Relaxed structures: P63/mmc MoS2(0001) on P3121 GeO2(10-10)

6 cells of MoS2(0001) on 2 of GeO2(10-10), with [1-100] along [0001]; the film is strained by +3.5% and +2.8% in the plane and −1.2% along its normal. The learned potential PET-MAD placed the film on the substrate, for up to three pairs of terminations. DFT then relaxed up to 6 Å on each side of the interface, with the rest of the substrate held and the rest of the film rigid, and the same atoms of each slab alone.

The strained slab of P63/mmc MoS2(0001) alone (24 Mo and 48 S atoms), relaxed in r2SCAN+rVV10:
72
Lattice="0 5.6507 0 -9.855 0 0 0 0 34.56" pbc="T T F"
S -9.148 1.103 6.58
S -5.863 1.103 6.58
S -2.578 1.103 6.58
S -7.505 3.929 6.58
S -4.22 3.929 6.58
S -0.935 3.929 6.58
Mo -7.505 2.043 8.104
Mo -4.22 2.043 8.104
Mo -0.935 2.043 8.104
Mo -9.148 4.869 8.104
Mo -5.863 4.869 8.104
Mo -2.578 4.869 8.104
S -9.148 1.103 9.628
S -5.863 1.104 9.629
S -2.578 1.104 9.628
S -7.505 3.929 9.628
S -4.22 3.929 9.628
S -0.935 3.929 9.628
S -7.505 2.04 12.687
S -4.22 2.04 12.687
S -0.935 2.04 12.687
S -9.147 4.865 12.687
S -5.862 4.865 12.687
S -2.577 4.865 12.687
Mo -9.147 1.099 14.217
Mo -5.862 1.099 14.217
Mo -2.577 1.099 14.217
Mo -7.505 3.924 14.217
Mo -4.22 3.924 14.217
Mo -0.935 3.924 14.217
S -7.505 2.04 15.748
S -4.22 2.04 15.748
S -0.935 2.04 15.748
S -9.148 4.865 15.748
S -5.863 4.865 15.748
S -2.578 4.865 15.748
S -9.152 1.12 18.811
S -5.867 1.12 18.811
S -2.582 1.12 18.811
S -7.509 3.946 18.811
S -4.224 3.946 18.811
S -0.939 3.946 18.811
Mo -7.509 2.061 20.341
Mo -4.224 2.061 20.341
Mo -0.939 2.061 20.341
Mo -9.152 4.886 20.341
Mo -5.867 4.886 20.341
Mo -2.582 4.886 20.341
S -9.152 1.121 21.872
S -5.867 1.121 21.872
S -2.582 1.121 21.872
S -7.51 3.946 21.872
S -4.225 3.946 21.872
S -0.94 3.946 21.872
S -7.509 2.056 24.906
S -4.224 2.056 24.906
S -0.939 2.056 24.906
S -9.152 4.881 24.906
S -5.867 4.881 24.906
S -2.582 4.881 24.906
Mo -9.152 1.117 26.437
Mo -5.867 1.117 26.437
Mo -2.582 1.117 26.437
Mo -7.509 3.942 26.437
Mo -4.224 3.942 26.437
Mo -0.939 3.942 26.437
S -7.509 2.056 27.965
S -4.224 2.056 27.965
S -0.939 2.056 27.965
S -9.151 4.882 27.965
S -5.866 4.882 27.965
S -2.581 4.882 27.965

The interface (30 Ge, 24 Mo, 60 O and 48 S atoms), relaxed in r2SCAN+rVV10:
162
Lattice="0 5.6507 0 -9.855 0 0 0 0 57.6" pbc="T T F"
O -8.572 1.756 6.875
O -3.645 1.756 6.875
O -7.975 4.441 7.279
O -3.048 4.441 7.279
Ge -8.735 0.377 7.756
Ge -3.807 0.377 7.756
Ge -6.495 4.082 8.016
Ge -1.567 4.082 8.016
O -5.455 5.41 8.129
O -0.527 5.41 8.129
O -6.064 2.586 8.709
O -1.136 2.586 8.709
O -8.028 0.457 9.432
O -3.101 0.457 9.432
Ge -7.145 1.862 9.926
Ge -2.217 1.862 9.926
O -8.128 3.269 10.291
O -3.201 3.269 10.291
O -6.102 1.383 11.236
O -1.175 1.383 11.236
O -5.481 4.265 11.593
O -0.553 4.265 11.593
Ge -8.756 3.767 11.842
Ge -3.828 3.767 11.842
Ge -6.291 0 12.292
Ge -1.364 0 12.292
O -7.95 5.162 12.526
O -3.022 5.162 12.526
O -8.559 2.372 12.878
O -3.632 2.372 12.878
O -5.665 0.488 13.845
O -0.737 0.488 13.845
Ge -9.591 1.884 14.197
Ge -4.664 1.884 14.197
O -5.665 3.279 14.549
O -0.737 3.279 14.549
O -8.559 1.395 15.516
O -3.632 1.395 15.516
O -7.95 4.255 15.868
O -3.022 4.255 15.868
Ge -6.291 3.767 16.102
Ge -1.364 3.767 16.102
Ge -8.755 0 16.559
Ge -3.827 0 16.559
O -5.486 5.162 16.793
O -0.559 5.162 16.793
O -6.095 2.372 17.145
O -1.168 2.372 17.145
O -8.129 0.488 18.113
O -3.201 0.488 18.113
Ge -7.128 1.884 18.464
Ge -2.2 1.884 18.464
O -8.129 3.279 18.816
O -3.201 3.279 18.816
O -6.095 1.395 19.784
O -1.168 1.395 19.784
O -5.486 4.255 20.136
O -0.559 4.255 20.136
Ge -8.755 3.767 20.37
Ge -3.827 3.767 20.37
Ge -6.291 0 20.826
Ge -1.364 0 20.826
O -7.95 5.162 21.061
O -3.022 5.162 21.061
O -8.559 2.372 21.412
O -3.632 2.372 21.412
O -5.679 0.515 22.377
O -0.752 0.517 22.377
Ge -9.656 1.942 22.709
Ge -4.734 1.944 22.704
O -5.779 3.359 22.839
O -0.842 3.36 22.858
O -8.826 1.549 24.173
O -3.904 1.567 24.171
O -8.101 4.436 24.2
O -3.157 4.46 24.192
Ge -6.464 3.854 24.349
Ge -1.53 3.857 24.366
O -5.663 5.116 25.244
O -0.726 5.101 25.285
O -6.481 2.41 25.379
O -1.572 2.413 25.394
Ge -8.13 1.951 25.732
Ge -3.228 1.976 25.737
Ge -8.934 4.793 25.728
Ge -4.018 4.822 25.703
O -8.281 0.474 26.639
O -3.394 0.498 26.64
O -8.841 3.282 26.623
O -3.933 3.321 26.612
S -7.162 1.947 29.4
S -3.874 1.944 29.422
S -0.599 1.941 29.401
S -8.815 4.771 29.419
S -5.518 4.771 29.396
S -2.231 4.764 29.407
Mo -8.807 1.006 30.929
Mo -5.521 1.003 30.929
Mo -2.234 1 30.936
Mo -7.163 3.831 30.925
Mo -3.878 3.83 30.931
Mo -0.595 3.824 30.936
S -7.163 1.946 32.45
S -3.88 1.943 32.458
S -0.592 1.94 32.458
S -8.804 4.77 32.455
S -5.523 4.77 32.451
S -2.237 4.766 32.459
S -7.161 0.051 35.528
S -3.876 0.051 35.528
S -0.591 0.051 35.528
S -8.804 2.876 35.528
S -5.519 2.876 35.528
S -2.234 2.876 35.528
Mo -8.804 0.991 37.058
Mo -5.519 0.991 37.058
Mo -2.234 0.991 37.058
Mo -7.161 3.817 37.058
Mo -3.876 3.817 37.058
Mo -0.591 3.817 37.058
S -7.162 0.05 38.588
S -3.877 0.05 38.588
S -0.592 0.05 38.588
S -8.804 2.876 38.588
S -5.519 2.876 38.588
S -2.234 2.876 38.588
S -8.808 0.97 41.652
S -5.523 0.97 41.652
S -2.238 0.97 41.652
S -7.166 3.796 41.652
S -3.881 3.796 41.652
S -0.596 3.796 41.652
Mo -7.165 0.03 43.182
Mo -3.881 0.03 43.182
Mo -0.596 0.03 43.182
Mo -8.808 2.855 43.182
Mo -5.523 2.855 43.182
Mo -2.238 2.855 43.182
S -8.809 0.97 44.713
S -5.524 0.97 44.713
S -2.239 0.97 44.713
S -7.166 3.795 44.713
S -3.881 3.795 44.713
S -0.596 3.795 44.713
S -7.166 0.034 47.747
S -3.881 0.034 47.747
S -0.596 0.034 47.747
S -8.808 2.86 47.747
S -5.523 2.86 47.747
S -2.238 2.86 47.747
Mo -8.808 0.973 49.278
Mo -5.523 0.973 49.278
Mo -2.238 0.973 49.278
Mo -7.166 3.799 49.278
Mo -3.881 3.799 49.278
Mo -0.596 3.799 49.278
S -7.165 0.034 50.806
S -3.88 0.034 50.806
S -0.595 0.034 50.806
S -8.808 2.859 50.806
S -5.523 2.859 50.806
S -2.238 2.859 50.806
